Relaxed structures from a DFT study of interstitial H near the interface of GeO2 on Ge(001)

They can include metastable forms and reference structures, such as a clean host or a free molecule. Learned potentials proposed many of the starting structures, and made any amorphous part.

A periodic cell (Ge124H7O63, net moment 1 μB), relaxed in r2SCAN:
194
Lattice="11.3532 0 0 0 11.3532 0 0.4811 -0.3806 28.5721" pbc="T T T"
H 4.337 9.273 0.042
O 5.002 4.827 0.102
O 5.785 0.563 0.578
O 3.168 2.815 0.816
O 8.579 8.22 0.775
H 11.143 5.413 1.005
Ge 7.212 1.362 1.298
Ge 2.026 7.426 1.278
Ge 9.762 9.463 1.304
Ge 1.97 1.643 1.431
Ge 4.281 4.022 1.506
Ge 10.175 4.349 1.518
Ge 3.86 9.158 1.472
Ge 7.455 7.099 1.645
Ge 8.599 11.18 2.64
Ge 0.174 2.739 2.743
Ge 2.934 5.623 2.745
Ge 0.191 8.383 2.657
Ge 3.053 11.167 2.697
Ge 5.924 2.786 2.822
Ge 5.732 8.343 2.839
Ge 8.745 5.587 3.022
Ge 4.494 1.252 4.138
Ge 10.07 1.252 4.074
Ge 1.522 9.869 4.14
Ge 1.533 4.188 4.184
Ge 7.186 9.839 4.153
Ge 7.263 4.162 4.314
Ge 4.397 6.898 4.263
Ge 10.216 7.035 4.27
Ge 3.018 2.719 5.515
Ge 8.73 2.689 5.598
Ge 2.958 8.408 5.575
Ge 8.667 8.441 5.577
Ge 0.108 11.244 5.585
Ge 5.854 11.238 5.639
Ge 0.182 5.561 5.703
Ge 5.826 5.559 5.709
Ge 1.571 1.325 6.947
Ge 7.294 1.295 7.021
Ge 4.389 4.112 7.029
Ge 7.31 6.987 7.042
Ge 4.397 9.816 7
Ge 10.061 9.837 7.04
Ge 10.065 4.15 7.069
Ge 1.597 6.994 7.07
Ge 0.198 2.737 8.421
Ge 5.803 2.662 8.392
Ge 5.858 8.422 8.416
Ge 2.953 11.234 8.391
Ge 8.687 -0.094 8.5
Ge 8.519 5.434 8.538
Ge 3.018 5.565 8.485
Ge 11.468 8.378 8.461
Ge 4.376 1.267 9.811
Ge 10.026 6.919 9.825
Ge 1.573 9.805 9.826
Ge 10.188 1.303 9.871
Ge 1.587 4.138 9.89
Ge 4.449 7.027 9.86
Ge 7.249 9.822 9.888
Ge 7.006 3.894 10.119
H 6.09 2.94 11.176
Ge 0.226 -0.14 11.286
Ge 5.784 -0.114 11.272
Ge 3.044 2.723 11.3
Ge 8.816 2.749 11.281
Ge 5.806 5.64 11.342
Ge 11.505 5.583 11.275
Ge 3.023 8.45 11.266
Ge 8.691 8.39 11.291
Ge 7.199 1.426 12.538
Ge 1.595 7.016 12.638
Ge 1.647 1.265 12.716
Ge 4.414 4.184 12.746
Ge 7.248 7.012 12.738
Ge 10.133 9.816 12.685
Ge 10.153 4.17 12.757
Ge 4.398 9.844 12.768
Ge 8.607 -0.035 13.883
Ge 0.241 2.689 14.111
Ge 5.853 2.742 14.144
Ge 2.948 5.61 14.114
Ge 11.589 8.391 14.133
Ge 8.685 5.603 14.161
Ge 5.788 8.388 14.179
Ge 3.007 -0.106 14.285
Ge 7.324 9.873 15.339
Ge 10.063 1.242 15.36
Ge 1.627 4.13 15.524
Ge 7.263 4.173 15.567
Ge 4.268 7.03 15.628
Ge 10.183 6.966 15.564
Ge 4.539 1.28 15.658
Ge 1.563 9.783 15.728
Ge 9.171 8.945 16.591
Ge 10.89 10.774 16.733
Ge 8.95 2.879 16.787
Ge 6.036 -0.209 16.921
Ge 3.349 3.051 16.938
Ge 11.345 5.27 16.918
Ge 5.649 5.472 16.898
O 10.09 4.097 17.334
Ge 2.955 8.408 17.298
O 4.504 4.268 17.549
H 6.91 0.632 17.848
O 6.399 6.447 18.188
O 8.414 8.82 18.203
O 8.468 2.151 18.336
H 0.567 5.638 18.265
O 10.811 0.167 18.357
O 2.542 2.466 18.404
Ge 4.71 9.73 18.398
O 2.102 7.435 18.594
O 3.958 11.09 19.254
O 10.69 7.499 19.365
O 6.746 3.904 19.559
Ge 9.208 8.401 19.698
O 5.517 8.751 19.652
O 1.117 9.748 19.693
Ge 8.253 3.019 19.828
Ge 6.368 7.228 19.76
Ge 0.973 8.01 19.819
Ge 11.083 10.799 19.917
Ge 2.616 2.962 20.077
O 9.637 4.01 20.186
O 3.852 4.169 20.312
O 1.126 3.766 20.466
O 7.966 7.469 20.477
O 9.725 9.857 20.533
Ge 5.517 4.41 20.722
Ge 3.974 0.23 20.916
O 5.647 6.138 20.941
O 11.502 0.746 20.965
O 2.863 1.559 21.081
O 8.049 1.908 21.16
O 5.604 0.704 21.335
Ge 10.965 3.899 21.314
O 1.269 7.596 21.492
O 3.505 10.222 21.891
Ge 6.58 1.917 22.115
O 10.897 5.439 22.089
O 5.899 3.532 22.189
O 10.698 2.755 22.6
O 5.694 8.415 22.579
Ge 11.243 1.1 22.656
Ge 0.439 6.737 22.788
O 10.064 -0.013 23.244
Ge 4.427 9.496 23.178
O 3.412 2.844 23.594
O 10.46 7.572 23.615
O 1.295 0.978 23.691
O 6.991 1.528 23.748
O 7.719 6.429 23.702
Ge 6.128 7.18 23.774
O 1.715 6.251 23.887
H 3.935 3.551 23.992
O 4.685 6.142 23.962
O 3.233 8.626 24.11
O 5.026 10.831 24.14
Ge 6.564 0.098 24.646
Ge 2.115 2.237 24.587
Ge 9.252 6.733 24.604
Ge 3.198 6.935 24.55
O 7.926 10.353 24.616
Ge 9.525 -0.278 24.894
O 1.007 3.55 24.881
O 10.056 5.25 25.09
O 6.04 8.241 25.18
O 10.465 9.777 25.563
H 9.503 0.977 25.739
O 2.829 1.524 26.015
Ge 11.246 4.312 25.971
O 8.746 7.624 26.039
O 6.42 0.673 26.293
O 3.1 6.697 26.282
O 1.696 10.206 26.446
Ge 7.103 8.012 26.535
O 10.384 3.006 26.776
O 0.471 7.731 26.88
Ge 11.534 9.448 26.876
Ge 2.663 0.153 27.067
O 0.857 5.108 27.207
O 6.393 6.605 27.28
Ge 1.741 6.628 27.418
O 6.921 9.455 27.509
O 4.197 10.756 27.456
O 8.112 4.34 27.63
Ge 5.937 10.929 27.553
Ge 9.354 3.22 28.193
Ge 6.951 5.402 28.429
O 10.832 9.908 28.417
O 1.781 0.649 28.494
O 8.603 1.643 28.496

A periodic cell (Ge124H7O63, net moment 1 μB), relaxed in r2SCAN:
194
Lattice="11.3532 0 0 0 11.3532 0 0.4811 -0.3806 28.5721" pbc="T T T"
H 4.362 9.267 0.044
O 5.048 4.779 0.074
O 5.801 0.552 0.583
O 3.181 2.806 0.801
O 8.595 8.207 0.769
H 11.162 5.408 1.011
Ge 7.23 1.352 1.3
Ge 2.043 7.424 1.266
Ge 9.777 9.453 1.294
Ge 1.988 1.633 1.427
Ge 4.308 4.005 1.485
Ge 10.201 4.336 1.518
Ge 3.877 9.151 1.471
Ge 7.473 7.082 1.637
Ge 0.209 8.382 2.643
Ge 8.622 11.169 2.631
Ge 0.203 2.731 2.744
Ge 2.975 5.619 2.709
Ge 3.07 11.162 2.692
Ge 5.932 2.768 2.819
Ge 5.752 8.325 2.828
Ge 8.763 5.575 3.013
Ge 4.51 1.232 4.147
Ge 10.089 1.243 4.072
Ge 7.205 9.821 4.137
Ge 1.538 9.864 4.137
Ge 1.598 4.181 4.159
Ge 7.277 4.15 4.303
Ge 4.41 6.892 4.259
Ge 10.239 7.027 4.253
Ge 3.044 2.708 5.522
Ge 8.728 2.669 5.583
Ge 0.256 5.567 5.642
Ge 2.976 8.406 5.571
Ge 8.695 8.44 5.555
Ge 0.128 11.24 5.581
Ge 5.871 11.204 5.621
Ge 5.828 5.53 5.694
Ge 7.306 1.25 7.008
Ge 1.588 1.32 6.959
Ge 10.165 4.121 6.975
Ge 7.278 7.013 6.997
Ge 4.415 9.803 7.014
Ge 10.082 9.828 7.035
Ge 4.414 4.095 7.058
Ge 1.625 6.99 7.07
Ge 8.76 5.588 8.324
Ge 2.99 -0.1 8.393
Ge 5.853 2.63 8.387
Ge 0.196 2.718 8.431
Ge 0.156 8.4 8.445
Ge 3.021 5.55 8.491
Ge 5.855 8.407 8.451
Ge 8.694 11.237 8.487
Ge 7.528 3.929 9.57
Ge 1.579 9.847 9.835
Ge 4.399 1.298 9.852
Ge 10.163 1.284 9.879
Ge 1.573 4.137 9.893
Ge 4.389 7.047 9.892
Ge 10.076 6.977 9.864
Ge 7.243 9.833 9.898
H 6.544 4.847 10.583
Ge 8.764 2.732 11.242
Ge 0.205 -0.138 11.285
Ge 5.771 -0.116 11.288
Ge 3.009 2.727 11.308
Ge 11.495 5.572 11.285
Ge 8.651 8.394 11.306
Ge 2.983 8.474 11.273
Ge 5.59 5.79 11.564
Ge 7.182 1.417 12.567
Ge 1.614 1.27 12.729
Ge 10.089 4.18 12.743
Ge 1.567 7.025 12.654
Ge 10.111 9.822 12.694
Ge 4.317 4.159 12.835
Ge 7.227 7.056 12.821
Ge 4.369 9.853 12.786
Ge 8.608 -0.005 13.891
Ge 11.554 2.708 14.093
Ge 11.558 8.4 14.141
Ge 5.829 2.741 14.155
Ge 2.887 5.625 14.161
Ge 8.658 5.608 14.185
Ge 5.769 8.44 14.218
Ge 2.975 -0.097 14.287
Ge 10.054 1.264 15.378
Ge 7.301 9.937 15.366
Ge 1.56 4.134 15.559
Ge 7.229 4.173 15.584
Ge 4.253 7.043 15.645
Ge 10.16 6.982 15.588
Ge 4.497 1.288 15.669
Ge 1.542 9.789 15.735
Ge 9.147 8.972 16.59
Ge 10.879 10.783 16.735
Ge 8.911 2.879 16.796
Ge 3.307 3.055 16.938
Ge 5.618 5.476 16.903
Ge 6.003 -0.17 16.952
Ge 11.29 5.277 16.951
Ge 2.933 8.417 17.297
O 9.993 4.145 17.354
O 4.463 4.275 17.543
H 6.838 0.686 17.899
O 6.377 6.444 18.195
O 8.386 8.85 18.201
O 8.45 2.138 18.345
H 0.516 5.632 18.299
O 10.802 0.183 18.357
O 2.521 2.465 18.413
Ge 4.685 9.736 18.404
O 2.071 7.441 18.583
O 3.93 11.09 19.267
O 10.663 7.519 19.359
O 6.743 3.905 19.567
Ge 9.183 8.424 19.694
O 5.488 8.75 19.656
O 1.099 9.756 19.695
Ge 8.247 3.015 19.835
Ge 6.348 7.231 19.763
Ge 0.949 8.018 19.813
Ge 11.069 10.813 19.916
Ge 2.609 2.963 20.084
O 9.638 3.996 20.189
O 3.852 4.164 20.312
O 1.127 3.776 20.485
O 7.947 7.486 20.473
O 9.705 9.876 20.531
Ge 5.514 4.41 20.73
Ge 3.962 0.232 20.928
O 11.492 0.757 20.967
O 5.641 6.138 20.95
O 2.853 1.562 21.093
O 8.042 1.906 21.168
O 5.594 0.706 21.338
Ge 10.96 3.898 21.324
O 1.255 7.595 21.481
O 3.499 10.224 21.906
Ge 6.573 1.915 22.122
O 10.883 5.441 22.09
O 5.896 3.532 22.197
O 10.697 2.758 22.614
O 5.697 8.416 22.581
Ge 11.238 1.102 22.661
Ge 0.435 6.736 22.782
O 10.055 -0.008 23.244
Ge 4.428 9.494 23.184
O 3.428 2.82 23.599
O 10.464 7.571 23.618
O 1.29 0.972 23.695
O 7.723 6.424 23.701
O 6.987 1.523 23.754
Ge 6.132 7.176 23.772
O 1.719 6.245 23.871
H 3.952 3.525 24
O 4.69 6.137 23.953
O 3.235 8.618 24.111
O 5.027 10.824 24.152
Ge 3.2 6.925 24.541
Ge 2.122 2.227 24.588
Ge 9.258 6.725 24.604
O 7.928 10.345 24.619
Ge 6.566 0.091 24.652
Ge 9.526 -0.285 24.895
O 1.028 3.553 24.877
O 10.063 5.242 25.087
O 6.043 8.23 25.182
O 10.486 9.776 25.546
H 9.502 0.965 25.748
O 2.828 1.511 26.018
Ge 11.257 4.304 25.965
O 8.755 7.622 26.035
O 6.429 0.666 26.299
O 3.102 6.68 26.272
Ge 7.111 8.003 26.533
O 1.714 10.183 26.453
O 10.407 2.989 26.769
O 0.473 7.72 26.873
Ge 11.542 9.438 26.867
Ge 2.67 0.14 27.07
O 0.86 5.1 27.207
O 6.408 6.591 27.277
Ge 1.746 6.62 27.411
O 6.93 9.445 27.508
O 4.207 10.752 27.465
O 8.159 4.344 27.618
Ge 5.947 10.92 27.558
Ge 9.382 3.207 28.19
Ge 6.979 5.384 28.416
O 10.83 9.901 28.402
O 1.788 0.636 28.496
O 8.616 1.64 28.497

A periodic cell (Ge124H7O63, charge +1), relaxed in r2SCAN:
194
Lattice="11.3532 0 0 0 11.3532 0 0.4811 -0.3806 28.5721" pbc="T T T"
H 4.369 9.258 0.05
O 5.025 4.8 0.101
O 5.794 0.551 0.586
O 3.176 2.802 0.818
O 8.59 8.209 0.784
H 11.166 5.402 1.014
Ge 7.222 1.351 1.294
Ge 2.039 7.415 1.263
Ge 9.772 9.456 1.298
Ge 1.98 1.627 1.428
Ge 4.295 4.004 1.502
Ge 10.195 4.334 1.512
Ge 3.877 9.142 1.473
Ge 7.465 7.086 1.643
Ge 0.21 8.375 2.643
Ge 8.614 11.173 2.636
Ge 0.193 2.728 2.746
Ge 2.954 5.615 2.731
Ge 3.068 11.153 2.692
Ge 5.933 2.765 2.823
Ge 5.75 8.33 2.847
Ge 8.759 5.57 3.012
Ge 4.509 1.228 4.141
Ge 10.084 1.239 4.072
Ge 1.537 9.855 4.134
Ge 1.569 4.175 4.178
Ge 10.233 7.023 4.249
Ge 7.201 9.839 4.152
Ge 7.28 4.142 4.304
Ge 4.411 6.88 4.261
Ge 3.043 2.701 5.522
Ge 8.73 2.664 5.596
Ge 2.978 8.396 5.57
Ge 8.695 8.44 5.555
Ge 0.123 11.23 5.576
Ge 5.83 5.516 5.701
Ge 0.22 5.56 5.675
Ge 5.871 11.227 5.652
Ge 1.58 1.312 6.941
Ge 7.301 1.287 7.047
Ge 10.121 4.12 7.02
Ge 7.284 7.008 6.984
Ge 4.412 9.797 7.004
Ge 10.078 9.829 7.035
Ge 4.416 4.075 7.061
Ge 1.621 6.983 7.062
Ge 2.983 -0.108 8.378
Ge 0.214 2.717 8.429
Ge 8.679 5.569 8.395
Ge 0.16 8.391 8.444
Ge 5.849 8.381 8.43
Ge 5.872 2.681 8.476
Ge 3.028 5.538 8.482
Ge 8.693 11.233 8.5
Ge 4.414 1.242 9.835
Ge 7.31 4.15 9.832
Ge 10.1 6.948 9.844
Ge 1.615 9.806 9.815
Ge 10.183 1.286 9.866
Ge 1.617 4.107 9.894
Ge 4.474 6.946 9.88
Ge 7.267 9.769 9.876
Ge 8.802 2.774 11.237
Ge 3.067 2.694 11.33
Ge 5.867 5.504 11.322
Ge 11.52 5.546 11.28
Ge 3.03 8.406 11.259
Ge 8.687 8.353 11.295
Ge 5.778 11.128 11.272
Ge 0.237 11.2 11.275
H 5.962 2.62 11.509
Ge 6.931 1.648 12.344
Ge 1.57 7.018 12.632
Ge 1.637 1.254 12.722
Ge 7.234 6.963 12.726
Ge 10.112 9.825 12.653
Ge 4.403 4.173 12.792
Ge 10.127 4.167 12.753
Ge 4.37 9.802 12.78
Ge 8.571 0.015 13.827
Ge 11.582 2.697 14.095
Ge 2.933 5.636 14.132
Ge 11.562 8.401 14.141
Ge 8.668 5.594 14.169
Ge 5.768 8.349 14.165
Ge 3 -0.109 14.286
Ge 5.805 2.758 14.274
Ge 10.024 1.285 15.332
Ge 7.266 9.902 15.278
Ge 1.6 4.142 15.52
Ge 7.252 4.196 15.618
Ge 10.153 6.978 15.558
Ge 4.495 1.262 15.718
Ge 4.243 7.048 15.65
Ge 1.541 9.799 15.714
Ge 9.129 8.981 16.55
Ge 10.859 10.807 16.702
Ge 8.942 2.895 16.815
Ge 11.332 5.29 16.931
Ge 5.614 5.487 16.933
Ge 6.021 11.121 16.939
Ge 3.3 3.058 16.972
O 10.087 4.112 17.349
Ge 2.922 8.435 17.315
O 4.469 4.272 17.554
H 6.93 0.615 17.826
O 6.343 6.473 18.216
O 8.367 8.866 18.157
O 10.794 0.201 18.32
H 0.564 5.667 18.27
O 8.454 2.157 18.35
O 2.479 2.506 18.434
Ge 4.68 9.743 18.429
O 2.06 7.465 18.593
O 3.948 -0.23 19.26
O 10.65 7.556 19.316
O 6.751 3.926 19.578
Ge 9.166 8.454 19.659
O 5.467 8.761 19.685
O 1.082 9.786 19.68
Ge 8.251 3.028 19.849
Ge 6.334 7.245 19.794
Ge 0.925 8.049 19.815
Ge 11.052 10.847 19.893
Ge 2.602 2.984 20.114
O 9.649 4.004 20.18
O 3.866 4.167 20.314
O 1.137 3.814 20.53
O 7.946 7.513 20.457
O 9.679 9.913 20.485
Ge 5.522 4.415 20.751
Ge 3.965 0.248 20.932
O 11.462 0.793 20.944
O 5.646 6.144 20.979
O 2.841 1.565 21.096
O 8.047 1.913 21.173
O 5.596 0.726 21.334
Ge 10.951 3.916 21.341
O 1.216 7.625 21.48
O 3.506 10.226 21.888
Ge 6.581 1.92 22.134
O 10.855 5.463 22.096
O 5.905 3.538 22.214
O 10.677 2.768 22.621
O 5.696 8.417 22.582
Ge 11.223 1.111 22.651
Ge 0.413 6.755 22.788
O 10.057 -0.02 23.23
Ge 4.426 9.499 23.178
O 3.421 2.823 23.6
O 10.447 7.588 23.632
O 1.282 0.979 23.675
O 7.712 6.426 23.708
O 6.998 1.52 23.76
Ge 6.121 7.178 23.777
O 1.705 6.26 23.863
H 3.94 3.529 24.004
O 4.676 6.143 23.955
O 3.227 8.629 24.101
O 5.026 10.831 24.14
Ge 3.187 6.938 24.536
Ge 2.111 2.226 24.582
Ge 9.244 6.731 24.612
O 7.928 10.342 24.623
Ge 6.566 0.088 24.653
Ge 9.527 -0.285 24.884
O 1.017 3.553 24.875
O 10.057 5.251 25.09
O 6.03 8.235 25.187
O 10.481 9.78 25.553
H 9.508 0.974 25.726
O 2.81 1.501 26.011
Ge 11.248 4.306 25.962
O 8.742 7.621 26.047
O 6.419 0.664 26.3
O 3.085 6.7 26.269
Ge 7.097 8.006 26.538
O 1.712 10.165 26.471
O 10.393 2.995 26.767
O 11.8 7.718 26.906
Ge 11.53 9.438 26.876
Ge 2.66 0.136 27.069
O 0.856 5.096 27.207
O 6.39 6.598 27.288
Ge 1.734 6.619 27.406
O 6.916 9.444 27.518
O 4.197 10.755 27.482
O 8.137 4.344 27.633
Ge 5.937 10.921 27.559
Ge 9.369 3.209 28.186
Ge 6.961 5.392 28.424
O 10.819 9.909 28.412
O 1.78 0.638 28.498
O 8.611 1.638 28.497

A periodic cell (Ge124H7O63, charge +1), relaxed in r2SCAN:
194
Lattice="11.3532 0 0 0 11.3532 0 0.4811 -0.3806 28.5721" pbc="T T T"
H 4.366 9.274 0.048
O 5.02 4.823 0.09
O 5.796 0.568 0.588
O 3.167 2.83 0.815
O 8.584 8.232 0.781
H 11.158 5.428 1.013
Ge 7.22 1.373 1.3
Ge 2.038 7.438 1.266
Ge 9.769 9.477 1.294
Ge 1.973 1.652 1.426
Ge 4.291 4.031 1.494
Ge 10.19 4.359 1.513
Ge 3.871 9.167 1.471
Ge 7.459 7.111 1.643
Ge 0.205 8.402 2.636
Ge 8.615 11.195 2.632
Ge 0.187 2.754 2.742
Ge 2.958 5.641 2.724
Ge 3.062 11.18 2.685
Ge 5.926 2.797 2.813
Ge 5.745 8.359 2.843
Ge 8.754 5.599 3.009
Ge 4.498 1.264 4.133
Ge 10.079 1.265 4.074
Ge 1.531 9.883 4.131
Ge 1.57 4.203 4.167
Ge 10.23 7.052 4.245
Ge 7.198 9.868 4.151
Ge 7.271 4.174 4.3
Ge 4.406 6.913 4.26
Ge 3.027 2.726 5.513
Ge 8.693 8.469 5.545
Ge 8.717 2.694 5.584
Ge 2.97 8.427 5.562
Ge 0.123 11.259 5.574
Ge 5.866 11.273 5.631
Ge 0.227 5.592 5.653
Ge 5.824 5.551 5.693
Ge 1.577 1.337 6.955
Ge 7.294 1.316 7.047
Ge 4.404 4.105 7.042
Ge 10.136 4.141 6.99
Ge 7.285 7.038 6.981
Ge 4.408 9.846 6.981
Ge 10.077 9.852 7.031
Ge 1.617 7.01 7.061
Ge 2.983 -0.087 8.383
Ge 0.186 2.734 8.426
Ge 5.843 2.718 8.447
Ge 8.722 5.604 8.352
Ge 0.157 8.418 8.435
Ge 5.861 8.458 8.393
Ge 8.688 -0.092 8.481
Ge 3.016 5.554 8.464
Ge 4.405 1.291 9.842
Ge 7.341 4.165 9.758
Ge 10.089 6.988 9.849
Ge 4.43 7.054 9.811
Ge 1.595 9.84 9.825
Ge 10.128 1.327 9.879
Ge 1.57 4.149 9.886
Ge 7.247 9.844 9.884
Ge 6.1 5.799 11.065
Ge 5.774 -0.121 11.285
Ge 11.54 -0.136 11.267
Ge 2.949 2.653 11.277
Ge 8.707 2.793 11.255
Ge 11.487 5.567 11.28
Ge 3.018 8.448 11.268
Ge 8.688 8.42 11.283
H 5.174 4.749 11.953
Ge 7.189 1.397 12.572
Ge 1.576 7.012 12.632
Ge 1.59 1.222 12.744
Ge 10.104 4.162 12.75
Ge 10.132 9.821 12.692
Ge 7.296 7.032 12.777
Ge 4.38 9.84 12.778
Ge 4.169 3.914 12.986
Ge 8.616 -0.03 13.891
Ge 11.553 2.68 14.098
Ge 11.579 8.386 14.136
Ge 5.859 2.652 14.229
Ge 2.9 5.637 14.158
Ge 8.691 5.59 14.186
Ge 5.77 8.377 14.166
Ge 2.984 -0.132 14.297
Ge 7.319 9.858 15.326
Ge 10.052 1.24 15.385
Ge 1.597 4.095 15.539
Ge 7.247 4.171 15.59
Ge 10.189 6.962 15.59
Ge 4.508 1.213 15.722
Ge 4.277 7.023 15.654
Ge 1.548 9.766 15.748
Ge 9.166 8.941 16.592
Ge 10.883 10.765 16.744
Ge 8.928 2.866 16.797
Ge 11.335 5.256 16.941
Ge 5.631 5.454 16.918
Ge 6.039 11.089 16.944
Ge 3.324 3.014 16.954
O 10.047 4.112 17.324
Ge 2.943 8.401 17.311
O 4.482 4.24 17.534
H 6.92 0.603 17.84
O 6.355 6.451 18.199
O 8.393 8.826 18.194
O 8.442 2.143 18.34
H 0.569 5.596 18.289
O 10.793 0.165 18.36
O 2.497 2.467 18.415
Ge 4.702 9.706 18.428
O 2.079 7.417 18.58
O 10.672 7.495 19.331
O 3.957 11.085 19.252
O 6.757 3.918 19.571
Ge 9.193 8.395 19.688
O 5.498 8.734 19.684
O 1.102 9.736 19.664
Ge 8.255 3.017 19.838
Ge 6.351 7.21 19.785
Ge 0.951 7.999 19.809
Ge 11.075 10.792 19.919
Ge 2.611 2.956 20.093
O 9.66 3.987 20.165
O 3.867 4.146 20.289
O 1.139 3.78 20.498
O 7.961 7.453 20.467
O 9.716 9.844 20.527
Ge 5.519 4.395 20.739
Ge 3.977 0.224 20.921
O 11.5 0.733 20.968
O 5.638 6.123 20.965
O 2.859 1.545 21.083
O 8.054 1.904 21.164
O 5.61 0.7 21.32
Ge 10.963 3.896 21.325
O 1.246 7.589 21.479
O 3.512 10.21 21.885
Ge 6.586 1.9 22.122
O 10.876 5.439 22.088
O 5.897 3.513 22.201
O 10.69 2.748 22.602
O 5.698 8.405 22.582
Ge 11.23 1.091 22.66
Ge 0.426 6.734 22.788
O 10.041 -0.013 23.239
Ge 4.43 9.488 23.178
O 3.408 2.823 23.588
O 10.454 7.574 23.615
O 1.28 0.966 23.696
O 7.003 1.507 23.75
O 7.717 6.423 23.714
Ge 6.126 7.175 23.785
O 1.71 6.249 23.878
H 3.944 3.515 23.996
O 4.683 6.138 23.967
O 3.229 8.622 24.102
O 5.028 10.827 24.135
Ge 3.193 6.932 24.544
Ge 2.11 2.226 24.585
Ge 9.252 6.734 24.611
O 7.928 10.338 24.64
Ge 6.566 0.084 24.654
Ge 9.526 -0.286 24.897
O 1.011 3.549 24.876
O 10.064 5.257 25.096
O 6.035 8.244 25.185
O 10.499 9.78 25.541
H 9.507 0.966 25.748
O 2.822 1.509 26.012
Ge 11.254 4.312 25.968
O 8.75 7.636 26.041
O 6.413 0.674 26.295
O 3.092 6.707 26.278
Ge 7.106 8.024 26.534
O 1.721 10.171 26.481
O 10.393 3.006 26.775
O 11.803 7.724 26.912
Ge 11.536 9.445 26.877
Ge 2.663 0.148 27.075
O 0.867 5.101 27.209
O 6.397 6.617 27.284
Ge 1.738 6.627 27.412
O 6.921 9.46 27.517
O 4.199 10.772 27.493
O 8.136 4.364 27.635
Ge 5.94 10.937 27.562
Ge 9.367 3.228 28.19
Ge 6.96 5.413 28.424
O 10.812 9.927 28.404
O 1.775 0.659 28.496
O 8.609 1.658 28.501
